Relaxed point defects in KLi3In4Te8 (P-4)

Each is one defect in a periodic cell, named by the atoms that it adds and removes. Nearby atoms may have rearranged, and its site needn't be the most stable one. Unless it was free, the lattice is the bulk crystal's, which may come from another functional.

One Te vacancy (In12K3Li9Te23, charge -2), relaxed in r2SCAN+rVV10:
47
Lattice="6.8136 6.8136 0 0 6.8136 -12.2835 -6.8136 13.6272 0" pbc="T T T"
In 2.736 9.701 -12.221
In -3.51 17.11 -12.206
K 0.239 7.238 -11.124
Te 4.749 11.585 -10.792
Te -1.784 11.922 -10.704
Te 1.679 22.147 -10.732
Te 1.951 15.478 -10.531
Te -2.049 18.3 -10.195
In -3.541 20.88 -9.539
In 3.441 13.435 -9.253
In -3.431 13.711 -9.223
Li -0.068 23.896 -9.155
Li 0.112 17.01 -9.085
Li -0.508 10.654 -8.637
Te -5.095 18.774 -7.793
Te -1.665 8.324 -7.714
Te -1.664 15.311 -7.674
Te 1.8 18.79 -7.673
Te -1.591 22.12 -7.669
Te 1.69 11.97 -7.567
In 0.051 6.612 -6.203
Li 3.505 10.151 -6.176
Li 3.444 16.951 -6.199
Li -3.449 17.119 -6.185
In 0.073 20.486 -6.191
In -0.003 13.708 -6.099
Te 1.646 8.469 -4.742
Te -1.66 11.934 -4.671
Te -5.059 15.295 -4.657
Te -1.565 18.771 -4.706
Te 5.105 11.908 -4.618
Te 1.681 15.392 -4.61
Li 3.613 6.961 -3.27
In 0.113 3.461 -3.188
In 0.012 10.174 -3.24
Li 3.382 13.633 -3.218
Li -3.38 13.654 -3.065
In 0.003 17.124 -3.01
Te 2.131 4.945 -2.072
Te -2.028 8.818 -1.837
Te 1.979 11.624 -1.811
Te -1.802 15.526 -1.665
Te 5.319 8.547 -1.563
Te -5.134 12.02 -1.454
K 0.189 6.902 -0.407
In 3.565 10.108 -0.037
K -0.279 13.175 -0.02

One Te vacancy (In12K3Li9Te23, charge -1, atomic moments summing to 0.6 μB), relaxed in r2SCAN+rVV10:
47
Lattice="6.8136 6.8136 0 0 6.8136 -12.2835 -6.8136 13.6272 0" pbc="T T T"
In -3.588 17.168 -12.271
In -3.626 23.221 -12.016
K 0.308 7.33 -11.046
Te 4.853 11.672 -10.742
Te -1.821 11.913 -10.716
Te 1.658 22.22 -10.719
Te 1.886 15.421 -10.594
Te -2.062 18.346 -10.266
In -3.324 20.93 -9.634
In -3.466 13.718 -9.258
In 3.391 13.462 -9.212
Li 0.109 16.999 -9.131
Li 0.006 23.97 -9.132
Li -0.589 10.725 -8.573
Te -5.065 19.018 -7.941
Te -1.73 8.357 -7.666
Te -1.684 15.309 -7.726
Te 1.733 18.801 -7.714
Te -1.613 22.212 -7.682
Te 1.684 11.959 -7.53
Li -3.462 17.172 -6.366
In 0.047 6.67 -6.199
Li 3.387 17.004 -6.188
In 0.001 20.466 -6.218
Li 3.455 10.151 -6.064
In -0.028 13.733 -6.113
Te -5.084 15.325 -4.777
Te -1.664 11.939 -4.7
Te -1.669 18.768 -4.723
Te 1.654 8.383 -4.612
Te 5.199 11.888 -4.579
Te 1.632 15.428 -4.616
Li 3.403 13.669 -3.279
In 0.003 10.193 -3.244
In 0.102 3.324 -3.133
Li 3.538 6.773 -3.064
Li -3.442 13.664 -3.137
In -0.056 17.145 -3.043
Te -2.078 8.881 -1.86
Te 2.08 11.573 -1.917
Te 2.101 4.656 -1.76
Te -1.707 15.368 -1.675
Te 5.302 8.436 -1.516
Te -5.239 12.071 -1.481
K 0.106 6.878 -0.527
In 3.558 10.064 -0.04
K -0.066 13.075 -0.005

One K vacancy (In12K2Li9Te24, charge -1), relaxed in r2SCAN+rVV10:
47
Lattice="6.8136 6.8136 0 0 6.8136 -12.2835 -6.8136 13.6272 0" pbc="T T T"
In -3.61 17.24 -12.251
In 3.402 10.223 -12.248
In 3.609 16.813 -12.198
Te 1.713 8.444 -10.877
Te 5.092 12.003 -10.877
Te 1.801 22.273 -10.568
Te -1.78 11.752 -10.503
Te -1.884 18.624 -10.536
Te 1.906 15.45 -10.443
In -3.407 13.62 -9.162
In -3.486 20.537 -9.204
Li -0.09 23.979 -9.245
Li 0.115 10.059 -9.149
In 3.505 13.512 -9.147
Li -0.005 17.059 -9.098
Te -1.689 15.293 -7.665
Te -5.105 18.759 -7.693
Te -1.756 22.195 -7.707
Te -1.642 8.386 -7.586
Te 1.73 11.927 -7.609
Te 1.673 18.812 -7.642
Li -3.353 10.224 -6.154
In 0.032 13.669 -6.153
In -0.057 20.512 -6.203
In 0.03 6.688 -6.095
Li -3.417 17.052 -6.149
Li 3.383 10.192 -6.044
Te -5.17 15.319 -4.682
Te -1.691 18.806 -4.697
Te 1.666 8.398 -4.564
Te -1.615 11.988 -4.609
Te 1.653 15.388 -4.614
Te 5.169 11.859 -4.543
In 0.02 10.201 -3.168
Li 3.404 13.633 -3.22
Li -3.623 13.553 -3.074
In -0.029 17.143 -3.1
In 0.006 3.302 -3.016
Li 3.62 6.879 -2.994
Te 1.898 4.962 -1.764
Te -2.12 8.925 -1.843
Te 2.142 11.494 -1.825
Te -1.947 15.518 -1.84
Te -5.407 12.035 -1.391
Te 5.398 8.384 -1.33
K 0.083 13.496 -0.299
K -0.105 6.989 -0.183

One Li vacancy (In12K3Li8Te24, charge -1), relaxed in r2SCAN+rVV10:
47
Lattice="6.8136 6.8136 0 0 6.8136 -12.2835 -6.8136 13.6272 0" pbc="T T T"
K 0.243 7.063 -12.186
In 3.417 10.225 -12.238
In 3.372 17.046 -12.212
K -0.218 13.327 -12.113
Te 5.021 11.874 -10.637
Te 1.773 15.394 -10.616
Te -1.888 18.532 -10.483
Te 1.868 22.328 -10.51
Te 1.933 8.957 -10.231
Te -1.969 11.479 -10.184
In -3.407 13.617 -9.121
In 3.412 13.644 -9.096
Li 0.042 16.981 -9.065
In -3.437 20.461 -9.141
Li -0.053 23.907 -9.093
Te -1.568 8.486 -7.793
Te 1.598 11.963 -7.798
Te -1.71 15.293 -7.603
Te -5.11 18.764 -7.629
Te 1.669 18.792 -7.609
Te -1.681 22.092 -7.642
Li -3.272 10.208 -6.273
Li 3.319 10.271 -6.28
In -0.043 6.811 -6.202
In 0.068 13.623 -6.2
Li -3.412 17.042 -6.117
In -0.016 20.445 -6.134
Te 1.67 8.486 -4.709
Te -1.606 11.936 -4.678
Te 5.117 11.93 -4.701
Te 1.694 15.364 -4.704
Te -5.173 15.32 -4.636
Te -1.685 18.774 -4.628
Li -3.394 13.592 -3.261
Li 3.451 13.692 -3.25
In -0.043 3.419 -3.173
Li 3.375 6.845 -3.18
In 0.062 10.219 -3.198
In -0.007 17.032 -3.196
Te 1.861 4.94 -1.766
Te -4.94 11.746 -1.765
Te 1.955 11.774 -1.81
Te -1.925 15.509 -1.808
Te -1.783 8.674 -1.728
Te 4.917 8.693 -1.727
In -3.39 10.2 -0.012
K -0.018 13.606 -0.029

One In vacancy (In11K3Li9Te24, charge -3), relaxed in r2SCAN+rVV10:
47
Lattice="6.8136 6.8136 0 0 6.8136 -12.2835 -6.8136 13.6272 0" pbc="T T T"
K 0 6.809 -12.152
In 3.321 10.286 -12.193
Te 1.746 15.505 -10.629
Te -1.829 18.534 -10.599
Te 1.925 22.385 -10.46
Te 1.914 8.684 -10.368
Te -1.853 11.618 -10.422
Te 4.828 11.791 -10.375
In -3.392 13.593 -9.117
Li -0.013 17.034 -9.116
In 3.356 13.822 -8.968
In -3.428 20.265 -8.975
Li 0.103 24.077 -8.829
Li -0.113 9.966 -8.732
Te 1.603 12.008 -7.662
Te -1.596 22.05 -7.721
Te -1.728 15.319 -7.635
Te 1.717 18.728 -7.631
Te -1.717 8.235 -7.295
Te -5.181 19.002 -7.344
Li -3.26 10.217 -6.171
Li -3.586 17.06 -6.203
In 0.008 20.413 -6.162
In -0.022 13.66 -6.149
Li 3.449 10.223 -5.998
Te 1.473 8.515 -4.999
Te 5.436 11.905 -4.98
Te 1.65 15.363 -4.671
Te -1.703 18.741 -4.691
Te -1.64 12.03 -4.578
Te -5.164 15.214 -4.594
Li 3.726 13.547 -3.564
Li 3.138 6.945 -3.43
In 0.28 10.292 -3.36
In -0.205 3.343 -3.294
In -0.046 17.043 -3.196
Li -3.401 13.637 -3.132
Te -1.78 8.79 -1.983
Te 1.834 4.817 -1.876
Te 2.086 11.909 -1.851
Te 4.832 8.551 -1.749
Te -4.954 11.728 -1.741
Te -1.909 15.552 -1.695
K -0.123 6.707 -0.14
In -3.311 10.135 -0.079
In 3.382 10.221 -0.03
K 0.086 13.659 -0.015

One In vacancy (In11K3Li9Te24, charge -2, atomic moments summing to 0.6 μB), relaxed in r2SCAN+rVV10:
47
Lattice="6.8136 6.8136 0 0 6.8136 -12.2835 -6.8136 13.6272 0" pbc="T T T"
In 3.328 10.263 -12.172
K 6.742 13.691 -12.244
Te 1.843 15.515 -10.6
Te -1.942 18.589 -10.478
Te 1.876 22.326 -10.498
Te 1.835 8.698 -10.362
Te -1.875 11.603 -10.425
Te 4.86 11.792 -10.393
In -3.406 13.584 -9.123
Li -0.012 17.038 -9.138
In 3.402 13.781 -8.937
In -3.545 20.353 -8.886
Li 0.035 23.993 -8.906
Li -0.105 10.004 -8.733
Te -1.709 15.299 -7.667
Te -1.646 22.057 -7.652
Te 1.62 12.001 -7.643
Te 1.692 18.734 -7.634
Te -1.705 8.267 -7.252
Te -5.261 18.871 -7.286
Li -3.49 17.019 -6.17
Li -3.326 10.231 -6.144
Li 3.445 10.245 -6.092
In -0.022 13.658 -6.141
In 0.005 20.401 -6.141
Te 5.454 11.986 -5.073
Te 1.539 8.475 -5.027
Te 1.635 15.369 -4.655
Te -1.693 18.729 -4.659
Te -1.653 12.012 -4.595
Te -5.12 15.217 -4.628
Li 3.736 13.66 -3.564
In -0.062 3.435 -3.374
Li 3.195 6.897 -3.416
In 0.214 10.22 -3.409
Li -3.389 13.637 -3.106
In -0.045 17.036 -3.142
Te 2.102 11.827 -1.98
Te 4.891 8.67 -1.916
Te -1.778 8.789 -1.897
Te 1.865 4.879 -1.836
Te -4.958 11.746 -1.72
Te -1.89 15.526 -1.635
In 3.415 10.216 -0.088
K 0.098 13.491 -0.06
K -0.094 6.732 -0.029
In -3.349 10.176 -0.024

One interstitial In atom (In13K3Li9Te24, charge +2, atomic moments summing to 0.6 μB), relaxed in r2SCAN+rVV10:
49
Lattice="6.8136 6.8136 0 0 6.8136 -12.2835 -6.8136 13.6272 0" pbc="T T T"
In -3.401 16.987 -12.25
K 0.115 20.426 -12.106
Te 1.699 15.599 -10.695
Te 2.066 8.563 -10.57
Te -1.894 11.797 -10.588
Te 4.799 11.818 -10.596
Te -1.744 18.4 -10.502
Te -4.903 15.578 -10.381
Li -0.073 10.305 -9.177
In 3.253 13.905 -9.177
In -3.371 13.644 -9.087
Li 0.029 16.957 -8.956
In -3.278 20.138 -9.04
Li 0.014 23.799 -9.032
In 3.409 10.225 -8.667
Te -1.657 8.533 -7.745
Te 1.796 18.674 -7.688
Te 1.544 12.205 -7.633
Te -1.756 15.359 -7.575
Te -5.173 18.709 -7.594
Te -1.641 21.877 -7.475
In -0.032 6.839 -6.227
Li -3.353 10.192 -6.181
Li -3.414 17.053 -6.041
In 0.241 20.203 -6.013
In -0.191 13.803 -5.925
Li 3.303 10.261 -5.714
Te 5.152 11.991 -4.705
Te 1.539 8.491 -4.64
Te -1.743 11.912 -4.647
Te -5.119 15.285 -4.637
Te 1.717 15.353 -4.649
Te -1.601 18.719 -4.588
Li 3.422 6.871 -3.352
In -0.062 3.365 -3.273
Li 3.431 13.658 -3.263
Li -3.424 13.58 -3.159
In -0.084 10.237 -3.134
In 0.106 17.051 -3.109
Te 2.004 4.832 -2.042
Te 4.776 8.79 -1.881
Te 1.817 11.861 -1.905
Te -1.93 8.665 -1.763
Te -1.716 15.353 -1.817
Te -4.941 11.809 -1.621
In -3.337 16.942 -0.268
K 0.084 6.654 -0.247
In 3.307 10.374 -0.084
K 6.68 6.99 -0.048

Te in place of one K atom (In12K2Li9Te25, charge -1), loosely relaxed in r2SCAN+rVV10:
48
Lattice="6.8136 6.8136 0 0 6.8136 -12.2835 -6.8136 13.6272 0" pbc="T T T"
In -3.595 17.053 -12.275
In 3.513 16.881 -12.243
Te 5.313 12.168 -10.89
Te 1.039 7.537 -10.782
Te 2.769 9.79 -10.57
Te 1.751 22.171 -10.569
Te -1.83 11.689 -10.479
Te 1.891 15.412 -10.502
Te -1.965 18.416 -10.473
Li 0.102 9.935 -9.267
In 3.535 13.562 -9.169
Li -0.219 23.797 -9.208
In -3.438 13.565 -9.136
Li -0.009 16.944 -9.081
In -3.812 20.039 -9.098
Te -1.959 21.912 -7.844
Te 1.671 11.96 -7.708
Te 1.653 18.733 -7.652
Te -1.742 15.251 -7.621
Te -1.663 8.402 -7.54
Te -5.285 18.4 -7.357
Li 3.336 10.166 -6.269
In -0.158 20.423 -6.313
In 0.033 13.636 -6.169
Li -3.344 10.241 -6.145
In -0.065 6.659 -6.038
Li -3.396 16.864 -5.898
Te 1.607 8.514 -4.693
Te -5.293 15.16 -4.696
Te 1.753 15.301 -4.703
Te -1.65 18.74 -4.71
Te 4.997 11.81 -4.582
Te -1.645 11.991 -4.595
Li 3.68 7.077 -3.294
In 0.142 17.092 -3.268
In -0.063 3.289 -3.17
In -0.03 10.198 -3.154
Li -3.701 13.448 -3.115
Li 3.296 13.524 -3.142
Te 1.831 5.206 -2.297
Te -1.987 15.581 -2.211
Te -2.07 8.76 -1.832
Te 1.856 11.633 -1.621
Te 5.32 8.477 -1.401
Te -5.371 11.894 -1.41
In -3.156 17.56 -0.653
K -0.35 13.66 -0.157
K -0.041 6.791 -0.145

Te in place of one Li atom (In12K3Li8Te25, charge +1), relaxed in r2SCAN+rVV10:
48
Lattice="6.8136 6.8136 0 0 6.8136 -12.2835 -6.8136 13.6272 0" pbc="T T T"
In -3.522 17.059 -12.273
K 0.027 13.445 -12.179
K 0.698 7.356 -11.963
Te 5.182 12.111 -10.914
Te -2.302 11.866 -10.58
Te -1.879 18.574 -10.582
Te 1.633 22.361 -10.58
Te 1.821 15.543 -10.488
Te 2.369 9.225 -10.023
In 3.383 13.509 -9.377
Li -0.199 23.98 -9.179
In -3.239 20.513 -9.106
In -3.708 13.832 -8.969
Li -0.087 17.102 -9.043
Te -0.908 10.549 -8.546
Te -5.101 18.794 -7.823
Te 1.642 12.066 -7.652
Te -1.747 15.318 -7.644
Te 1.635 18.761 -7.548
Te -1.554 22.09 -7.52
Te 4.657 14.944 -7.303
In 0.073 6.649 -6.165
Li 3.397 10.147 -6.213
Li -3.458 17.101 -6.173
In -0.049 13.715 -6.086
Li -3.424 10.409 -6.032
In 0.031 20.421 -5.978
Te 1.595 8.483 -4.74
Te 5.146 11.879 -4.659
Te -5.077 15.318 -4.601
Te 1.599 15.423 -4.618
Te -1.74 18.756 -4.619
Te -1.655 12.005 -4.539
Li 3.484 13.769 -3.31
In -0.023 3.338 -3.164
Li 3.352 6.837 -3.22
In -0.065 10.145 -3.18
Li -3.471 13.615 -3.085
In -0.132 17.034 -3.11
Te 2.165 11.506 -2.102
Te 1.913 4.873 -1.817
Te 5.146 8.394 -1.685
Te -5.102 11.79 -1.69
Te -1.881 8.66 -1.644
Te -1.819 15.365 -1.64
In 3.362 9.892 -0.193
K 0.263 13.291 -0.226
In -3.252 17.086 -0.025

Te in place of one Li atom (In12K3Li8Te25, charge -1), relaxed in r2SCAN+rVV10:
48
Lattice="6.8136 6.8136 0 0 6.8136 -12.2835 -6.8136 13.6272 0" pbc="T T T"
In -3.243 23.789 -12.197
K 0.364 7.554 -11.977
Te 1.576 15.271 -11.067
Te 5.159 12.036 -10.822
Te 1.847 22.271 -10.575
Te -1.908 18.606 -10.54
Te -2.048 11.222 -10.337
Te 2.161 9.236 -9.97
In 3.294 13.671 -9.533
In -3.384 13.49 -9.278
Li 0.066 16.92 -9.284
Li -0.076 23.919 -9.185
In -3.35 20.551 -9.117
Te -1.684 15.243 -7.818
Te -5.101 18.784 -7.757
Te 1.683 18.7 -7.737
Te -0.227 10.344 -7.597
Te -1.567 22.083 -7.566
Te 1.98 12.29 -7.403
Te 4.651 14.942 -7.373
Li -3.399 16.973 -6.298
In -0.028 6.665 -6.184
Li -3.089 10.61 -6.23
Li 3.362 10.068 -6.107
In 0.039 13.859 -6.096
In 0.062 20.33 -6.146
Te -5.05 15.221 -4.711
Te 1.672 15.659 -4.681
Te -1.741 18.712 -4.717
Te 1.574 8.355 -4.632
Te 5.204 11.817 -4.596
Te -1.635 12.284 -4.46
Li 3.483 13.873 -3.449
In -0.021 10.289 -3.332
In 0.029 3.208 -3.195
Li 3.279 6.642 -3.21
In -0.108 17.098 -3.101
Li -3.537 13.656 -2.985
Te 2.114 11.702 -2.217
Te 4.95 8.428 -1.869
Te -1.903 8.868 -1.8
Te 1.88 4.734 -1.722
Te -1.782 15.375 -1.66
Te -5.213 11.914 -1.55
K -0.563 6.319 -0.254
In 3.37 10.147 -0.245
K 0.251 13.305 -0.155
In -3.514 10.316 -0.014

Te in place of one In atom (In11K3Li9Te25, charge +1), relaxed in r2SCAN+rVV10:
48
Lattice="6.8136 6.8136 0 0 6.8136 -12.2835 -6.8136 13.6272 0" pbc="T T T"
In 3.695 17.515 -12.151
In -3.373 23.834 -12.217
In -3.823 16.597 -12.146
Te 1.848 8.535 -10.625
Te 4.977 11.851 -10.537
Te 1.995 15.917 -10.528
Te 1.326 21.984 -10.45
Te -2.156 18.044 -10.356
Te -1.625 12.069 -10.283
In 3.447 13.844 -9.273
In -3.406 20.302 -9.204
Li 0.129 10.199 -9.096
In -3.569 13.684 -9.033
Li -0.119 23.851 -8.94
Li -0.023 16.966 -8.846
Te 1.765 12.112 -7.799
Te -1.639 8.554 -7.659
Te -5.095 18.735 -7.599
Te -1.78 21.96 -7.606
Te -1.868 15.294 -7.463
Te 1.679 18.744 -7.496
Li 3.482 10.364 -6.375
In 0.006 6.803 -6.252
In 0.002 13.621 -6.266
Li 3.418 16.997 -6.171
In -0.019 20.413 -6.047
Li -3.45 17.111 -5.91
Te 1.682 8.662 -4.821
Te 5.256 11.856 -4.8
Te 1.538 15.428 -4.837
Te -1.533 11.821 -4.677
Te -5.164 15.281 -4.548
Te -1.691 18.841 -4.454
Li 3.494 13.754 -3.994
In 0.002 3.412 -3.111
Li 3.363 6.962 -3.114
Te 0.091 10.187 -3.116
Li -3.285 13.756 -3.092
In 0.019 17.054 -3.119
Te -4.634 11.541 -1.88
Te 1.942 4.918 -1.768
Te 4.81 8.906 -1.684
Te 2.536 12.552 -1.69
Te -2.531 7.906 -1.56
Te -1.676 15.474 -1.56
K 0.025 20.316 -0.447
K -0.281 12.88 -0.105
K 0.234 7.082 -0.047

K in place of one Te atom (In12K4Li9Te23, charge -1), relaxed in r2SCAN+rVV10:
48
Lattice="6.8136 6.8136 0 0 6.8136 -12.2835 -6.8136 13.6272 0" pbc="T T T"
In 3.53 17.033 -12.234
K -0.364 20.145 -12.167
K 0.078 6.673 -11.39
Te 1.751 22.19 -10.746
Te 4.42 11.34 -10.614
Te 1.888 15.454 -10.595
Te -1.745 11.882 -10.476
Te -1.987 18.187 -10.21
K 1.275 9.888 -9.856
In -3.689 20.523 -9.621
In 3.424 13.521 -9.237
In -3.388 13.812 -9.171
Li -0.148 23.794 -9.107
Li 0.214 17.013 -9.046
Te -1.472 8.368 -7.894
Te -1.714 21.926 -7.84
Li -1.033 11.214 -7.733
Te -5.145 18.602 -7.729
Te 1.879 18.808 -7.67
Te -1.667 15.431 -7.572
Te 1.722 12.172 -7.407
Li 3.592 10.155 -6.318
Li 3.422 16.792 -6.327
In 0.018 20.44 -6.29
In 0.088 6.634 -6.229
In -0.021 13.873 -5.963
Li -3.482 17.131 -5.979
Te 1.747 8.489 -4.827
Te -1.589 11.794 -4.835
Te 5.081 11.932 -4.699
Te -5.171 15.236 -4.7
Te -1.536 18.806 -4.681
Te 1.832 15.402 -4.58
In 0.059 3.474 -3.285
Li 3.687 7.101 -3.266
In 0.131 10.148 -3.251
Li -3.344 13.561 -3.334
Li 3.441 13.601 -3.165
In 0.161 17.197 -3.125
Te 2.22 4.902 -2.343
Te -1.621 15.383 -2.056
Te -1.796 8.675 -1.808
Te 1.91 11.726 -1.712
Te -4.915 11.964 -1.558
Te 5.316 8.684 -1.483
In -3.964 16.248 -0.542
K 0.292 6.574 -0.356
In -3.349 10.186 -0.009

Li in place of one Te atom (In12K3Li10Te23, charge -1), relaxed in r2SCAN+rVV10:
48
Lattice="6.8136 6.8136 0 0 6.8136 -12.2835 -6.8136 13.6272 0" pbc="T T T"
In -3.577 17.13 -12.221
K -0.287 19.922 -12.219
K 0.254 7.333 -11.188
Te 4.774 11.642 -10.852
Te -1.848 11.901 -10.738
Te 1.845 15.419 -10.659
Te 1.631 22.16 -10.742
Te -2.145 18.285 -10.15
Li 3.261 9.83 -9.496
In 3.417 13.512 -9.312
In -3.456 13.728 -9.275
In -3.723 20.626 -9.324
Li 0.091 16.979 -9.14
Li -0.127 23.828 -9.147
Li -0.615 10.737 -8.599
Te -1.667 8.323 -7.758
Te 1.773 18.767 -7.766
Te 1.742 11.91 -7.651
Te -1.647 15.267 -7.712
Te -5.197 18.623 -7.668
Te -1.701 22.063 -7.614
Li 3.402 16.939 -6.273
In -0.015 6.611 -6.173
In 0.088 20.409 -6.218
Li 3.468 10.15 -6.07
In -0.004 13.655 -6.129
Li -3.417 17.041 -6.139
Te 1.582 8.462 -4.731
Te -1.682 11.882 -4.745
Te -5.104 15.246 -4.692
Te 1.687 15.362 -4.668
Te -1.582 18.753 -4.734
Te 5.035 11.943 -4.572
In 0.039 3.411 -3.262
Li 3.615 7.012 -3.33
In -0.047 10.169 -3.22
Li 3.355 13.713 -3.153
Li -3.366 13.632 -3.122
In 0.007 17.099 -3.073
Te 2.191 4.856 -2.316
Te 1.933 11.642 -1.85
Te -1.99 8.796 -1.715
Te -1.734 15.44 -1.703
Te 5.277 8.546 -1.586
Te -5.161 12.018 -1.509
K 0.214 6.67 -0.53
In 2.778 2.915 -0.197
In 3.494 10.111 -0.085

Li in place of one In atom (In11K3Li10Te24, charge -2), relaxed in r2SCAN+rVV10:
48
Lattice="6.8136 6.8136 0 0 6.8136 -12.2835 -6.8136 13.6272 0" pbc="T T T"
In -3.376 16.953 -12.251
In 3.357 17.129 -12.258
K -0.373 20.561 -12.141
Te 4.924 11.746 -10.563
Te -1.807 11.823 -10.558
Te 1.939 8.714 -10.541
Te 1.829 22.282 -10.499
Te 1.903 15.591 -10.424
Te -1.972 18.432 -10.331
In 3.554 13.64 -9.176
Li 0.04 10.079 -9.116
In -3.383 13.638 -9.101
In -3.564 20.449 -9.097
Li -0.01 24.045 -9.056
Li -0.028 16.983 -8.971
Te 1.654 12.021 -7.791
Te -1.652 22.057 -7.739
Te -1.693 8.544 -7.586
Te 1.718 18.757 -7.648
Te -1.738 15.277 -7.495
Te -5.097 18.753 -7.432
Li 3.388 10.244 -6.396
In -0.007 20.422 -6.192
In -0.048 6.841 -6.1
Li -3.409 10.241 -6.141
In 0.045 13.577 -6.141
Li -3.425 16.997 -5.837
Te 1.653 8.615 -4.717
Te 4.984 11.968 -4.743
Te 1.748 15.283 -4.709
Te -1.65 11.906 -4.649
Te -5.284 15.264 -4.599
Te -1.575 18.758 -4.626
Li 3.301 6.837 -3.334
Li -3.327 13.669 -3.252
In -0.119 3.51 -3.212
In 0.035 16.915 -3.169
In 0.005 10.234 -3.105
Li 3.408 13.654 -3.13
Te 2.003 4.778 -2.092
Te -1.963 15.588 -1.909
Te 4.799 8.758 -1.794
Te -4.81 11.653 -1.831
Te -1.712 8.563 -1.611
Te 1.738 11.905 -1.633
K -6.773 13.647 -0.115
Li -3.407 17.062 -0.06
K 0.443 6.602 -0.019

Li in place of one In atom (In11K3Li10Te24, charge -1, atomic moments summing to 0.6 μB), relaxed in r2SCAN+rVV10:
48
Lattice="6.8136 6.8136 0 0 6.8136 -12.2835 -6.8136 13.6272 0" pbc="T T T"
In -3.347 16.921 -12.218
In 3.344 17.143 -12.221
Li 3.399 10.249 -12.038
Te -1.772 11.837 -10.586
Te 1.861 8.68 -10.501
Te 4.935 11.788 -10.479
Te 1.868 15.526 -10.476
Te 1.808 22.24 -10.532
Te -1.913 18.523 -10.431
Li 0.012 10.121 -9.086
In -3.374 13.621 -9.134
In 3.526 13.669 -9.107
In -3.574 20.421 -9.106
Li 0.002 24.002 -9.055
Li -0.037 16.986 -9.028
Te -1.689 22.086 -7.775
Te 1.677 12.001 -7.712
Te 1.749 18.715 -7.688
Te -1.723 8.576 -7.52
Te -1.729 15.267 -7.539
Te -5.115 18.748 -7.446
Li 3.405 10.231 -6.27
In 0.006 20.434 -6.35
In -0.03 6.867 -6.1
In 0.013 13.563 -6.136
Li -3.426 10.251 -6.042
Li -3.409 17.007 -5.965
Te -1.56 18.792 -4.769
Te 5.069 11.982 -4.654
Te -5.25 15.235 -4.736
Te 1.673 8.554 -4.619
Te -1.645 11.925 -4.565
Te 1.694 15.253 -4.637
In -0.071 3.384 -3.273
Li 3.445 6.796 -3.319
Li -3.426 13.661 -3.27
In 0.047 17.048 -3.254
Li 3.405 13.63 -3.051
In 0.019 10.221 -3.049
Te 2.226 4.535 -2.11
Te -2.224 15.906 -2.05
Te 4.813 8.779 -1.777
Te -4.809 11.647 -1.789
Te -1.686 8.533 -1.566
Te 1.686 11.923 -1.546
K 0.544 6.469 -0.15
K -0.535 13.972 -0.063
K 0.007 20.435 -0.105

In in place of one Te atom (In13K3Li9Te23, charge +1), relaxed in r2SCAN+rVV10:
48
Lattice="6.8136 6.8136 0 0 6.8136 -12.2835 -6.8136 13.6272 0" pbc="T T T"
In -3.608 17.302 -12.177
K 0.389 7.019 -10.97
Te -1.804 11.974 -10.795
Te 4.731 11.541 -10.628
Te 1.869 15.471 -10.56
Te -1.938 18.906 -10.578
Te 1.758 22.37 -10.52
In 2.67 9.571 -9.955
In 3.36 13.549 -9.184
In -3.41 13.698 -9.238
Li -0.1 17.15 -9.213
Li -0.113 23.797 -9.025
In -3.306 20.635 -8.81
Li -0.777 10.755 -8.607
Te 1.806 18.691 -7.79
Te -1.686 8.319 -7.676
Te 1.686 11.805 -7.684
Te -1.643 15.292 -7.727
Te -5.126 18.778 -7.738
Te -1.509 22.097 -7.279
Li 3.332 16.871 -6.167
Li -3.373 17.047 -6.194
In 0.015 6.668 -6.105
In -0.066 13.635 -6.117
In 0.272 20.261 -6.08
Li 3.352 10.154 -5.991
Te -1.751 11.892 -4.72
Te -5.016 15.28 -4.667
Te -1.587 18.73 -4.701
Te 1.551 8.449 -4.623
Te 5.067 11.908 -4.622
Te 1.599 15.271 -4.548
In -0.01 3.332 -3.268
Li 3.822 7.122 -3.278
In -0.12 10.204 -3.175
Li 3.445 13.709 -3.119
Li -3.485 13.55 -3.048
In -0.145 17.003 -3.018
Te 2.081 5.015 -2.456
Te 2.204 11.379 -2.074
Te -2.069 8.899 -1.635
Te -1.888 15.369 -1.556
Te -5.348 11.978 -1.495
Te 5.475 8.484 -1.399
In 2.776 3.25 -0.465
K 0.239 6.865 -0.533
K 0.392 13.387 -0.295
In 3.58 10.052 -0.007

In in place of one Te atom (In13K3Li9Te23, charge -1), relaxed in r2SCAN+rVV10:
48
Lattice="6.8136 6.8136 0 0 6.8136 -12.2835 -6.8136 13.6272 0" pbc="T T T"
In 3.547 16.951 -12.271
K -0.099 19.934 -12.276
In -3.512 17.11 -12.195
K 0.083 6.865 -10.979
Te -1.837 11.969 -10.675
Te 1.665 22.212 -10.668
Te 4.443 11.367 -10.552
Te 1.859 15.435 -10.601
In 1.941 9.64 -10.262
Te -2.045 18.381 -10.207
In -3.454 20.809 -9.425
In -3.437 13.75 -9.192
In 3.281 13.49 -9.117
Li 0.086 16.985 -9.085
Li -0.094 23.808 -9.068
Li -0.349 10.528 -8.869
Te -5.131 18.837 -7.844
Te -1.703 8.337 -7.73
Te 1.809 18.748 -7.728
Te -1.71 15.349 -7.61
Te -1.624 22.066 -7.565
Te 1.556 12.01 -7.449
In 0.006 6.648 -6.203
Li -3.318 10.182 -6.245
Li 3.392 10.166 -6.176
Li -3.481 17.178 -6.161
In 0.123 20.387 -6.21
In -0.079 13.755 -5.989
Te 1.591 8.47 -4.715
Te 5.049 11.917 -4.652
Te -5.091 15.274 -4.703
Te -1.549 18.793 -4.688
Te -1.707 11.91 -4.612
Te 1.749 15.427 -4.648
In -0.01 3.38 -3.28
Li 3.73 7.15 -3.297
In -0.031 10.167 -3.175
Li 3.432 13.728 -3.167
Li -3.433 13.601 -3.106
In 0.105 17.16 -3.108
Te 2.198 4.897 -2.506
Te 2.06 11.58 -1.898
Te -1.595 15.369 -1.845
Te -1.886 8.732 -1.616
Te 5.375 8.551 -1.441
Te -5.144 12.016 -1.425
In -3.882 16.504 -0.642
K 0.355 6.568 -0.435
